Relaxed structures: Fm-3m Al(100) on Pnnm PtO2(110)

5 cells of Al(100) on 2 of PtO2(110), with [031] along [001]; the film is strained by +1.5% and +0.3% in the plane and −0.8% along its normal. The learned potential PET-MAD placed the film on the substrate, for up to three pairs of terminations. DFT then relaxed up to 6 Å on each side of the interface, with the rest of the substrate held and the rest of the film rigid, and the same atoms of each slab alone.

The slab of Pnnm PtO2(110) alone (56 O and 28 Pt atoms), relaxed in r2SCAN+rVV10:
84
Lattice="6.3087 0 0 0 6.3826 0 0 0 35.84" pbc="T T F"
O 3.151 3.169 7.129
O 6.306 3.169 7.129
O 1.576 5.237 8.05
O 4.73 5.237 8.05
Pt 3.151 0.066 8.325
Pt 6.306 0.066 8.325
O 1.574 1.287 8.335
O 4.728 1.287 8.335
Pt 1.574 3.268 8.327
Pt 4.728 3.268 8.327
O 3.152 3.429 9.583
O 6.306 3.429 9.583
O 0 6.037 10.321
O 3.154 6.037 10.321
O 1.577 1.908 11.216
O 4.731 1.908 11.216
Pt 3.154 3.126 11.537
Pt 6.308 3.126 11.537
Pt 1.577 6.321 11.538
Pt 4.731 6.321 11.538
O 1.576 4.341 11.845
O 4.73 4.341 11.845
O 0 0.242 12.75
O 3.154 0.242 12.75
O 0 2.8 13.519
O 3.154 2.8 13.519
O 1.577 5.104 14.411
O 4.731 5.104 14.411
Pt 1.577 3.125 14.73
Pt 4.731 3.125 14.73
Pt 0 6.316 14.73
Pt 3.154 6.316 14.73
O 1.577 1.146 15.049
O 4.731 1.146 15.049
O 0 3.45 15.941
O 3.154 3.45 15.941
O 0 6.008 16.71
O 3.154 6.008 16.71
O 1.577 1.929 17.602
O 4.731 1.929 17.602
Pt 0 3.142 17.921
Pt 3.154 3.142 17.921
Pt 1.577 6.333 17.921
Pt 4.731 6.333 17.921
O 1.577 4.354 18.24
O 4.731 4.354 18.24
O 0 0.276 19.132
O 3.154 0.276 19.132
O 0 2.833 19.901
O 3.154 2.833 19.901
O 1.577 5.137 20.794
O 4.731 5.137 20.794
Pt 1.577 3.158 21.113
Pt 4.731 3.158 21.113
Pt 0 6.349 21.113
Pt 3.154 6.349 21.113
O 1.577 1.179 21.431
O 4.731 1.179 21.431
O 0 3.483 22.324
O 3.154 3.483 22.324
O 0 6.041 23.093
O 3.154 6.041 23.093
O 1.577 1.958 23.985
O 4.731 1.958 23.985
Pt 0 3.166 24.316
Pt 3.154 3.165 24.316
Pt 1.577 6.356 24.283
Pt 4.731 6.356 24.283
O 1.577 4.388 24.66
O 4.731 4.388 24.66
O 0 0.246 25.495
O 3.154 0.245 25.495
O 3.154 2.889 26.285
O 6.308 2.889 26.285
Pt 1.576 3.007 27.529
Pt 4.731 3.007 27.53
Pt 3.153 6.203 27.469
Pt 6.307 6.204 27.469
O 1.576 4.989 27.643
O 4.731 4.989 27.643
O 1.576 1.028 27.779
O 4.73 1.027 27.779
O 3.153 3.062 28.736
O 6.308 3.063 28.736
